Relaxed structures: C2/m CuAl(10-1) on R-3m NaYS2(0001)

2 cells of CuAl(10-1) on 6 of NaYS2(0001), with [010] along [11-20]; the film is strained by +5.0% and −2.5% in the plane and −1.2% along its normal. The learned potential PET-MAD placed the film on the substrate, for up to three pairs of terminations. DFT then relaxed up to 6 Å on each side of the interface, with the rest of the substrate held and the rest of the film rigid, and the same atoms of each slab alone.

The interface (40 Al, 40 Cu, 18 Na, 36 S and 18 Y atoms), relaxed in r2SCAN+rVV10:
152
Lattice="-1.9793 3.4283 0 -17.8142 -10.285 0 0 0 46.08" pbc="T T F"
Na -15.864 -6.874 6.601
Na -9.926 -3.445 6.601
Na -3.988 -0.017 6.601
S -17.806 -7.993 8.011
S -13.871 -8.008 7.95
S -11.868 -4.564 8.011
S -7.933 -4.58 7.95
S -1.995 -1.152 7.95
S -5.93 -1.136 8.011
Y -15.857 -9.155 9.529
Y -13.838 -5.706 9.463
Y -9.919 -5.727 9.529
Y -7.899 -2.277 9.463
Y -3.981 -2.298 9.529
Y -1.961 1.151 9.463
S -11.899 -6.869 11.006
S -15.814 -6.843 11.004
S -9.876 -3.414 11.004
S -5.961 -3.441 11.006
S -3.938 0.014 11.004
S -0.023 -0.012 11.006
Na -17.814 -8 12.781
Na -13.855 -8 12.781
Na -11.876 -4.571 12.781
Na -7.917 -4.571 12.781
Na -5.938 -1.143 12.781
Na -1.979 -1.143 12.781
S -15.835 -9.142 14.544
S -13.855 -5.714 14.544
S -9.897 -5.714 14.544
S -7.917 -2.286 14.544
S -3.959 -2.286 14.544
S -1.979 1.143 14.544
Y -15.835 -6.857 16.059
Y -11.876 -6.857 16.059
Y -9.897 -3.428 16.059
Y -5.938 -3.428 16.059
Y -3.959 0 16.059
Y 0 0 16.059
S -17.814 -8 17.574
S -13.855 -8 17.574
S -11.876 -4.571 17.574
S -7.917 -4.571 17.574
S -5.938 -1.143 17.574
S -1.979 -1.143 17.574
Na -15.835 -9.142 19.337
Na -13.855 -5.714 19.337
Na -9.897 -5.714 19.337
Na -7.917 -2.286 19.337
Na -3.959 -2.286 19.337
Na -1.979 1.143 19.337
S -11.947 -6.839 20.956
S -9.833 -3.425 21.035
S -15.928 -6.799 21.138
S -7.841 -0.052 21.101
S -3.86 -0.043 21.191
S -17.812 -10.216 21.266
Y -11.938 -4.542 22.39
Y -13.922 -7.917 22.611
Y -9.835 -1.165 22.565
Y -5.881 -1.226 22.65
Y -3.884 2.226 22.712
Y -17.814 -7.885 22.812
S -9.987 -5.69 23.893
S -13.846 -5.585 24
S -5.89 1.031 24.121
S -7.874 -2.387 24.159
S -15.823 -8.92 24.27
S -1.895 1.037 24.342
Na -10.118 -3.417 25.34
Na -11.987 -6.76 25.565
Na -4.1 -0.293 25.756
Cu -16.478 -8.108 26.43
Cu -7.481 -2.674 26.526
Al -0.978 1.043 26.63
Cu -18.493 -6.918 27.519
Al -7.324 -0.298 27.47
Al -16.347 -5.68 27.582
Cu -9.436 -1.556 27.681
Cu -2.9 2.238 27.754
Cu -11.812 -2.984 27.9
Al -9.64 -4.006 28.029
Cu -14.195 -4.389 28.133
Cu -5.186 0.929 28.115
Al -12.052 -5.415 28.456
Al -2.984 -0.105 28.507
Cu -5.381 -1.477 28.627
Cu -14.407 -6.805 28.669
Al -16.657 -8.127 28.926
Al -7.531 -2.725 29.036
Al -19.325 -7.328 29.752
Al -10.311 -2.096 29.861
Cu -12.821 -3.563 30.068
Cu -3.808 1.682 30.057
Al -6.339 0.226 30.24
Al -15.269 -4.99 30.306
Cu -13.01 -5.962 30.887
Al -10.807 -4.678 30.934
Cu -4.082 -0.768 30.893
Cu -15.333 -7.307 31.044
Cu -6.358 -2.08 31.093
Al -1.917 0.472 31.059
Cu -17.621 -8.614 31.21
Cu -8.692 -3.442 31.27
Al -17.442 -6.225 31.821
Al -8.469 -1.025 31.824
Cu -10.904 -2.435 32.181
Cu -1.997 2.708 32.181
Al -13.213 -3.787 32.416
Al -4.306 1.355 32.416
Al -13.963 -6.474 33.103
Al -5.056 -1.331 33.103
Cu -16.275 -7.828 33.336
Cu -7.368 -2.686 33.336
Al -9.743 -4.051 33.697
Al -0.836 1.091 33.697
Cu -18.416 -6.784 34.316
Cu -9.509 -1.642 34.316
Al -16.33 -5.571 34.442
Cu -11.852 -2.984 34.378
Al -7.423 -0.428 34.442
Cu -2.945 2.159 34.378
Cu -14.222 -4.35 34.609
Cu -5.315 0.793 34.609
Al -11.947 -5.325 35.097
Al -3.04 -0.182 35.097
Cu -14.453 -6.773 35.498
Cu -5.546 -1.631 35.498
Al -16.743 -8.1 35.779
Al -7.836 -2.958 35.779
Al -10.578 -2.252 36.41
Al -1.671 2.891 36.41
Cu -12.782 -3.522 36.632
Cu -3.875 1.62 36.632
Al -15.26 -4.956 37.119
Al -6.353 0.187 37.119
Cu -12.994 -5.931 37.353
Cu -4.087 -0.788 37.353
Cu -15.445 -7.35 37.811
Cu -6.538 -2.208 37.811
Cu -17.757 -8.683 37.918
Cu -8.85 -3.54 37.918
Al -10.97 -4.765 37.987
Al -2.063 0.378 37.987
Al -17.577 -6.294 38.347
Al -8.67 -1.152 38.347
Cu -11.008 -2.502 38.798
Cu -2.101 2.641 38.798
Al -13.328 -3.844 39.098
Al -4.421 1.298 39.098
Al -13.949 -6.494 39.545
Al -5.042 -1.351 39.545

The strained slab of C2/m CuAl(10-1) alone (40 Al and 40 Cu atoms), relaxed in r2SCAN+rVV10:
80
Lattice="-1.9793 3.4283 0 -17.8142 -10.285 0 0 0 25.92" pbc="T T F"
Cu -16.341 -7.852 6.58
Cu -7.434 -2.709 6.58
Al -9.644 -3.985 7.056
Al -0.737 1.157 7.056
Al -16.254 -5.516 7.304
Al -7.347 -0.373 7.304
Cu -18.387 -6.747 7.415
Cu -9.48 -1.605 7.415
Cu -11.758 -2.921 7.606
Cu -2.851 2.222 7.606
Cu -14.121 -4.285 7.853
Cu -5.214 0.858 7.853
Al -11.957 -5.321 8.173
Al -3.05 -0.178 8.173
Cu -14.344 -6.699 8.43
Cu -5.437 -1.556 8.43
Al -16.572 -7.985 8.934
Al -7.665 -2.842 8.934
Al -19.305 -7.277 9.572
Al -10.398 -2.134 9.572
Cu -12.755 -3.496 9.807
Cu -3.848 1.647 9.807
Al -15.227 -4.923 10.036
Al -6.319 0.219 10.036
Cu -12.987 -5.917 10.663
Cu -4.08 -0.775 10.663
Al -10.828 -4.668 10.781
Al -1.921 0.474 10.781
Cu -15.258 -7.226 10.888
Cu -6.351 -2.084 10.888
Cu -17.634 -8.596 11.074
Cu -8.727 -3.453 11.074
Al -17.406 -6.181 11.57
Al -8.499 -1.038 11.57
Cu -10.902 -2.419 11.959
Cu -1.994 2.724 11.959
Al -13.21 -3.771 12.195
Al -4.303 1.371 12.195
Al -13.961 -6.458 12.882
Al -5.053 -1.316 12.882
Cu -16.272 -7.813 13.114
Cu -7.365 -2.67 13.114
Al -9.74 -4.035 13.476
Al -0.833 1.107 13.476
Cu -18.414 -6.769 14.095
Cu -9.507 -1.626 14.095
Al -16.328 -5.555 14.22
Cu -11.849 -2.968 14.157
Al -7.421 -0.413 14.22
Cu -2.942 2.174 14.157
Cu -14.219 -4.334 14.387
Cu -5.312 0.809 14.387
Al -11.944 -5.309 14.876
Al -3.037 -0.167 14.876
Cu -14.451 -6.758 15.277
Cu -5.544 -1.615 15.277
Al -16.74 -8.085 15.558
Al -7.833 -2.942 15.558
Al -19.483 -7.379 16.189
Al -10.576 -2.236 16.189
Cu -12.78 -3.507 16.41
Cu -3.872 1.636 16.41
Al -15.258 -4.94 16.898
Al -6.351 0.202 16.898
Cu -12.991 -5.915 17.131
Cu -4.084 -0.772 17.131
Cu -15.443 -7.335 17.59
Cu -6.535 -2.192 17.59
Cu -17.754 -8.667 17.697
Cu -8.847 -3.525 17.697
Al -10.967 -4.749 17.766
Al -2.06 0.393 17.766
Al -17.574 -6.279 18.125
Al -8.667 -1.136 18.125
Cu -11.005 -2.486 18.576
Cu -2.098 2.656 18.576
Al -13.325 -3.829 18.876
Al -4.418 1.314 18.876
Al -13.946 -6.478 19.323
Al -5.039 -1.335 19.323

The interface (40 Al, 40 Cu, 18 Na, 36 S and 18 Y atoms), relaxed in r2SCAN+rVV10:
152
Lattice="-1.9793 3.4283 0 -17.8142 -10.285 0 0 0 46.08" pbc="T T F"
Na -15.864 -6.874 6.562
Na -9.926 -3.445 6.562
Na -3.988 -0.017 6.562
S -13.871 -8.008 7.911
S -7.933 -4.58 7.911
S -1.995 -1.152 7.911
S -17.806 -7.993 7.972
S -11.868 -4.564 7.972
S -5.93 -1.136 7.972
Y -13.838 -5.706 9.424
Y -7.899 -2.277 9.424
Y -1.961 1.151 9.424
Y -15.857 -9.155 9.49
Y -9.919 -5.727 9.49
Y -3.981 -2.298 9.49
S -11.899 -6.869 10.967
S -15.814 -6.843 10.965
S -9.876 -3.414 10.965
S -5.961 -3.441 10.967
S -3.938 0.014 10.965
S -0.023 -0.012 10.967
Na -17.814 -8 12.743
Na -13.855 -8 12.743
Na -11.876 -4.571 12.743
Na -7.917 -4.571 12.743
Na -5.938 -1.143 12.743
Na -1.979 -1.143 12.743
S -15.835 -9.142 14.505
S -13.855 -5.714 14.505
S -9.897 -5.714 14.505
S -7.917 -2.286 14.505
S -3.959 -2.286 14.505
S -1.979 1.143 14.505
Y -15.835 -6.857 16.02
Y -11.876 -6.857 16.02
Y -9.897 -3.428 16.02
Y -5.938 -3.428 16.02
Y -3.959 0 16.02
Y 0 0 16.02
S -17.814 -8 17.536
S -13.855 -8 17.536
S -11.876 -4.571 17.536
S -7.917 -4.571 17.536
S -5.938 -1.143 17.536
S -1.979 -1.143 17.536
Na -15.835 -9.142 19.298
Na -13.855 -5.714 19.298
Na -9.897 -5.714 19.298
Na -7.917 -2.286 19.298
Na -3.959 -2.286 19.298
Na -1.979 1.143 19.298
S -0.042 -0.019 20.865
S -15.747 -6.798 21.034
S -9.921 -3.434 21.078
S -4.034 -0.036 21.124
S -11.917 -6.871 21.166
S -5.87 -3.38 21.191
Y -17.796 -7.982 22.301
Y -1.941 -1.113 22.492
Y -11.876 -4.56 22.642
Y -7.91 -4.557 22.606
Y -13.899 -8.015 22.673
Y -5.97 -1.151 22.767
S -1.887 1.203 23.845
S -15.951 -9.2 23.871
S -9.918 -5.714 24.088
S -7.939 -2.289 24.102
S -13.934 -5.747 24.288
S -3.849 -2.208 24.378
Na -17.881 -8.018 25.558
Na -9.948 -3.44 25.624
Na -3.389 0.353 25.737
Al -14.45 -6.026 26.57
Al -4.351 -2.487 26.83
Al -6.595 -3.778 27.045
Al -15.169 -8.73 27.264
Cu -17.482 -10.064 27.649
Cu -8.673 -4.978 27.678
Al -10.94 -6.287 27.972
Cu -6.467 -1.419 28.099
Al -2.069 -1.165 28.248
Cu -4.356 -0.199 28.413
Al -17.537 -7.81 28.546
Cu -13.1 -5.247 28.515
Cu -10.786 -3.912 28.518
Al -8.623 -2.663 28.47
Cu -1.853 1.246 28.472
Cu -15.436 -6.598 28.774
Al -13.248 -7.619 29.273
Al -4.606 -2.629 29.46
Cu -15.613 -8.984 29.743
Cu -6.803 -3.898 29.695
Al -9.043 -5.19 30.032
Al -0.132 -0.046 30.006
Al -11.791 -4.49 30.615
Al -2.926 0.628 30.559
Cu -14.081 -5.813 30.839
Cu -5.179 -0.674 30.849
Al -7.568 -2.054 31.156
Al -16.46 -7.188 31.281
Cu -14.267 -8.21 31.844
Cu -5.393 -3.087 31.839
Cu -16.618 -9.563 31.981
Al -12.174 -6.997 31.957
Cu -7.692 -4.41 31.995
Al -3.283 -1.864 31.952
Cu -10.076 -5.783 32.142
Cu -1.173 -0.643 32.129
Al -18.758 -8.512 32.691
Al -9.851 -3.369 32.691
Cu -12.224 -4.734 33.052
Cu -3.317 0.408 33.052
Al -14.533 -6.087 33.287
Al -5.626 -0.944 33.287
Al -15.283 -8.773 33.974
Al -6.376 -3.631 33.974
Cu -17.594 -10.128 34.207
Cu -8.687 -4.985 34.207
Al -11.063 -6.351 34.569
Al -2.156 -1.208 34.569
Cu -10.838 -3.937 35.087
Cu -1.931 1.205 35.087
Al -17.642 -7.865 35.346
Cu -13.216 -5.308 35.266
Al -8.735 -2.722 35.346
Cu -4.309 -0.166 35.266
Cu -15.508 -6.63 35.482
Cu -6.601 -1.488 35.482
Al -13.268 -7.624 36.091
Al -4.361 -2.482 36.091
Cu -15.716 -9.038 36.323
Cu -6.809 -3.896 36.323
Al -9.166 -5.257 36.597
Al -0.259 -0.115 36.597
Al -11.924 -4.564 37.209
Al -3.017 0.578 37.209
Cu -14.124 -5.835 37.695
Cu -5.217 -0.692 37.695
Al -16.503 -7.208 37.962
Al -7.596 -2.066 37.962
Cu -14.354 -8.254 38.287
Cu -5.446 -3.111 38.287
Cu -16.69 -9.602 38.527
Cu -7.783 -4.459 38.527
Cu -10.109 -5.802 38.744
Cu -1.202 -0.66 38.744
Al -12.267 -7.047 38.878
Al -3.36 -1.905 38.878
Al -9.923 -3.409 38.993
Al -1.016 1.733 38.993
Cu -12.139 -4.688 39.577
Cu -3.232 0.455 39.577

The strained slab of C2/m CuAl(10-1) alone (40 Al and 40 Cu atoms), relaxed in r2SCAN+rVV10:
80
Lattice="-1.9793 3.4283 0 -17.8142 -10.285 0 0 0 25.92" pbc="T T F"
Al -14.564 -6.087 6.573
Al -4.236 -2.406 6.645
Al -6.458 -3.692 6.849
Al -15.222 -8.751 6.993
Cu -8.667 -4.967 7.247
Cu -17.536 -10.087 7.28
Al -2.024 -1.132 7.583
Al -10.937 -6.278 7.753
Al -8.628 -2.659 8.044
Al -17.583 -7.829 8.116
Cu -10.756 -3.888 8.201
Cu -6.48 -1.419 8.223
Cu -4.27 -0.143 8.167
Cu -1.9 1.226 8.186
Cu -13.063 -5.22 8.288
Cu -15.547 -6.654 8.751
Al -13.281 -7.631 8.927
Al -4.442 -2.528 9.221
Cu -6.733 -3.851 9.398
Cu -15.751 -9.057 9.48
Al -8.999 -5.159 9.674
Al -0.175 -0.064 9.683
Al -11.738 -4.454 10.33
Al -2.927 0.634 10.279
Cu -14.053 -5.791 10.58
Cu -5.183 -0.671 10.608
Al -7.557 -2.042 10.87
Al -16.544 -7.23 11.03
Cu -14.282 -8.212 11.511
Cu -5.392 -3.081 11.566
Cu -16.657 -9.58 11.726
Al -12.166 -6.987 11.658
Cu -7.693 -4.404 11.691
Al -3.276 -1.855 11.702
Cu -10.053 -5.764 11.835
Cu -1.177 -0.639 11.847
Al -18.763 -8.509 12.414
Al -9.855 -3.366 12.414
Cu -12.228 -4.731 12.776
Cu -3.321 0.411 12.776
Al -14.537 -6.084 13.011
Al -5.63 -0.941 13.011
Al -15.287 -8.771 13.698
Al -6.38 -3.628 13.698
Cu -17.599 -10.125 13.93
Cu -8.692 -4.982 13.93
Al -11.067 -6.348 14.292
Al -2.16 -1.205 14.292
Cu -10.843 -3.935 14.811
Cu -1.935 1.208 14.811
Cu -13.221 -5.305 14.989
Cu -4.314 -0.163 14.989
Al -17.647 -7.862 15.069
Al -8.74 -2.719 15.069
Cu -15.513 -6.628 15.205
Cu -6.606 -1.485 15.205
Al -13.273 -7.622 15.814
Al -4.366 -2.479 15.814
Cu -15.72 -9.036 16.047
Cu -6.813 -3.893 16.047
Al -9.171 -5.255 16.321
Al -0.263 -0.112 16.321
Al -11.928 -4.561 16.933
Al -3.021 0.581 16.933
Cu -14.129 -5.832 17.418
Cu -5.222 -0.69 17.418
Al -16.508 -7.206 17.686
Al -7.601 -2.063 17.686
Cu -14.358 -8.251 18.01
Cu -5.451 -3.109 18.01
Cu -16.694 -9.599 18.251
Cu -7.787 -4.456 18.251
Cu -10.114 -5.799 18.468
Cu -1.207 -0.657 18.468
Al -12.271 -7.044 18.602
Al -3.364 -1.902 18.602
Al -9.928 -3.406 18.717
Al -1.021 1.736 18.717
Cu -12.144 -4.685 19.3
Cu -3.237 0.457 19.3

The interface (40 Al, 40 Cu, 18 Na, 36 S and 18 Y atoms), relaxed in r2SCAN+rVV10:
152
Lattice="-1.9793 3.4283 0 -17.8142 -10.285 0 0 0 46.08" pbc="T T F"
Na -15.864 -6.874 6.553
Na -9.926 -3.445 6.553
Na -3.988 -0.017 6.553
S -13.871 -8.008 7.902
S -7.933 -4.58 7.902
S -1.995 -1.152 7.902
S -17.806 -7.993 7.963
S -11.868 -4.564 7.963
S -5.93 -1.136 7.963
Y -13.838 -5.706 9.414
Y -7.899 -2.277 9.414
Y -1.961 1.151 9.414
Y -15.857 -9.155 9.48
Y -9.919 -5.727 9.48
Y -3.981 -2.298 9.48
S -11.899 -6.869 10.958
S -15.814 -6.843 10.956
S -9.876 -3.414 10.956
S -5.961 -3.441 10.958
S -3.938 0.014 10.956
S -0.023 -0.012 10.958
Na -17.814 -8 12.733
Na -13.855 -8 12.733
Na -11.876 -4.571 12.733
Na -7.917 -4.571 12.733
Na -5.938 -1.143 12.733
Na -1.979 -1.143 12.733
S -15.835 -9.142 14.496
S -13.855 -5.714 14.496
S -9.897 -5.714 14.496
S -7.917 -2.286 14.496
S -3.959 -2.286 14.496
S -1.979 1.143 14.496
Y -15.835 -6.857 16.011
Y -11.876 -6.857 16.011
Y -9.897 -3.428 16.011
Y -5.938 -3.428 16.011
Y -3.959 0 16.011
Y 0 0 16.011
S -17.814 -8 17.526
S -13.855 -8 17.526
S -11.876 -4.571 17.526
S -7.917 -4.571 17.526
S -5.938 -1.143 17.526
S -1.979 -1.143 17.526
Na -15.835 -9.142 19.289
Na -13.855 -5.714 19.289
Na -9.897 -5.714 19.289
Na -7.917 -2.286 19.289
Na -3.959 -2.286 19.289
Na -1.979 1.143 19.289
S -5.994 -3.46 20.937
S -3.946 0.007 20.938
S -17.782 -10.267 21.014
S -15.816 -6.846 21.056
S -11.794 -6.808 21.215
S -9.972 -3.471 21.216
Y -5.931 -1.137 22.403
Y -1.954 -1.128 22.474
Y -17.835 -8.012 22.578
Y -13.86 -8.002 22.6
Y -7.842 -4.526 22.583
Y -11.929 -4.601 22.781
S -4.002 -2.309 23.869
S -7.816 -2.226 23.968
S -2.02 1.118 24.006
S -15.856 -9.154 24.066
S -13.89 -5.735 24.132
S -9.845 -5.681 24.488
Na -4.123 -0.091 25.287
Na -15.91 -6.898 25.563
Na -9.363 -3.116 25.802
Al -10.415 -6.005 26.777
Al -1.404 -0.8 27.018
Cu -12.694 -7.319 27.198
Cu -3.668 -2.107 27.324
Al -5.945 -3.422 27.692
Al -12.626 -4.994 27.948
Al -14.901 -8.593 28.087
Cu -14.729 -6.208 28.214
Cu -5.81 -1.058 28.201
Al -3.68 0.172 28.219
Cu -10.544 -3.792 28.286
Cu -17.064 -7.556 28.429
Cu -8.1 -2.38 28.383
Cu -1.588 1.379 28.388
Al -8.372 -4.823 28.827
Al -17.286 -9.97 28.905
Cu -10.694 -6.164 29.326
Cu -1.797 -1.027 29.488
Al -12.915 -7.446 29.666
Al -4.064 -2.335 29.705
Al -6.77 -1.611 30.343
Al -15.664 -6.746 30.361
Cu -9.238 -3.038 30.494
Cu -18.133 -8.173 30.557
Al -11.56 -4.378 30.765
Al -2.628 0.779 30.919
Cu -9.358 -5.395 31.497
Al -7.229 -4.163 31.526
Cu -0.422 -0.236 31.536
Al -16.115 -9.293 31.551
Cu -11.641 -6.709 31.678
Cu -2.749 -1.576 31.727
Cu -13.994 -8.066 31.84
Cu -5.113 -2.938 31.844
Al -13.799 -5.669 32.4
Al -4.892 -0.527 32.4
Cu -16.172 -7.034 32.761
Cu -7.265 -1.892 32.761
Al -18.481 -8.387 32.997
Al -9.574 -3.244 32.997
Al -10.324 -5.931 33.684
Al -1.417 -0.788 33.684
Cu -12.636 -7.285 33.916
Cu -3.728 -2.143 33.916
Al -15.011 -8.651 34.278
Al -6.104 -3.508 34.278
Cu -14.78 -6.233 34.811
Cu -5.873 -1.091 34.811
Cu -17.147 -7.599 34.953
Cu -8.24 -2.457 34.953
Al -12.68 -5.02 35.09
Al -3.773 0.122 35.09
Cu -10.574 -3.801 35.152
Cu -1.667 1.341 35.152
Al -17.258 -9.948 35.736
Al -8.351 -4.806 35.736
Cu -10.698 -6.161 36.114
Cu -1.791 -1.019 36.114
Al -13.118 -7.559 36.31
Al -4.211 -2.417 36.31
Al -15.867 -6.86 36.941
Al -6.96 -1.717 36.941
Cu -18.085 -8.141 37.195
Cu -9.178 -2.999 37.195
Al -11.546 -4.365 37.748
Al -2.639 0.777 37.748
Cu -11.77 -6.78 38.259
Cu -9.396 -5.409 38.281
Cu -2.862 -1.638 38.259
Cu -0.489 -0.266 38.281
Al -16.206 -9.341 38.538
Cu -14.088 -8.118 38.459
Al -7.299 -4.198 38.538
Cu -5.181 -2.975 38.459
Al -13.914 -5.732 38.757
Al -5.007 -0.59 38.757
Cu -16.214 -7.06 39.336
Cu -7.307 -1.917 39.336
Al -18.487 -8.371 39.611
Al -9.58 -3.229 39.611

The strained slab of C2/m CuAl(10-1) alone (40 Al and 40 Cu atoms), relaxed in r2SCAN+rVV10:
80
Lattice="-1.9793 3.4283 0 -17.8142 -10.285 0 0 0 25.6" pbc="T T F"
Al -10.314 -5.939 6.466
Al -1.407 -0.797 6.466
Cu -12.602 -7.26 6.728
Cu -3.695 -2.118 6.728
Al -14.86 -8.564 7.256
Al -5.953 -3.421 7.256
Al -12.587 -4.966 7.497
Al -3.68 0.176 7.497
Cu -14.713 -6.193 7.648
Cu -5.806 -1.051 7.648
Cu -17.017 -7.524 7.842
Cu -10.493 -3.757 7.825
Cu -8.11 -2.381 7.842
Cu -1.586 1.385 7.825
Al -17.251 -9.945 8.349
Al -8.344 -4.802 8.349
Cu -10.702 -6.164 8.901
Cu -1.795 -1.021 8.901
Al -12.949 -7.46 9.136
Al -4.042 -2.317 9.136
Al -15.659 -6.738 9.797
Al -6.752 -1.596 9.797
Cu -18.101 -8.15 9.995
Cu -9.194 -3.007 9.995
Al -11.517 -4.349 10.325
Al -2.61 0.793 10.325
Al -16.105 -9.282 11.016
Cu -9.318 -5.368 10.984
Al -7.198 -4.14 11.017
Cu -0.411 -0.225 10.984
Cu -11.64 -6.704 11.158
Cu -2.733 -1.561 11.158
Cu -13.993 -8.06 11.304
Cu -5.086 -2.918 11.304
Al -13.786 -5.657 11.861
Al -4.879 -0.514 11.861
Cu -16.159 -7.021 12.222
Cu -7.252 -1.879 12.222
Al -18.468 -8.374 12.457
Al -9.561 -3.231 12.457
Al -10.311 -5.918 13.144
Al -1.404 -0.776 13.144
Cu -12.622 -7.272 13.377
Cu -3.715 -2.13 13.377
Al -14.998 -8.638 13.738
Al -6.091 -3.495 13.738
Cu -14.767 -6.221 14.272
Cu -5.86 -1.078 14.272
Cu -17.134 -7.586 14.414
Cu -8.227 -2.444 14.414
Al -12.667 -5.007 14.55
Cu -10.561 -3.789 14.612
Al -3.76 0.135 14.55
Cu -1.654 1.354 14.612
Al -17.245 -9.935 15.197
Al -8.338 -4.793 15.197
Cu -10.685 -6.149 15.575
Cu -1.778 -1.006 15.575
Al -13.105 -7.547 15.771
Al -4.198 -2.404 15.771
Al -15.854 -6.847 16.401
Al -6.947 -1.705 16.401
Cu -18.072 -8.129 16.656
Cu -9.165 -2.986 16.656
Al -11.533 -4.353 17.209
Al -2.626 0.79 17.209
Cu -11.756 -6.767 17.72
Cu -9.383 -5.396 17.741
Cu -2.849 -1.625 17.72
Cu -0.476 -0.253 17.741
Cu -14.075 -8.105 17.919
Cu -5.168 -2.963 17.919
Al -16.193 -9.328 17.999
Al -7.286 -4.186 17.999
Al -13.901 -5.72 18.217
Al -4.994 -0.577 18.217
Cu -16.201 -7.047 18.797
Cu -7.294 -1.905 18.797
Al -18.474 -8.358 19.072
Al -9.567 -3.216 19.072
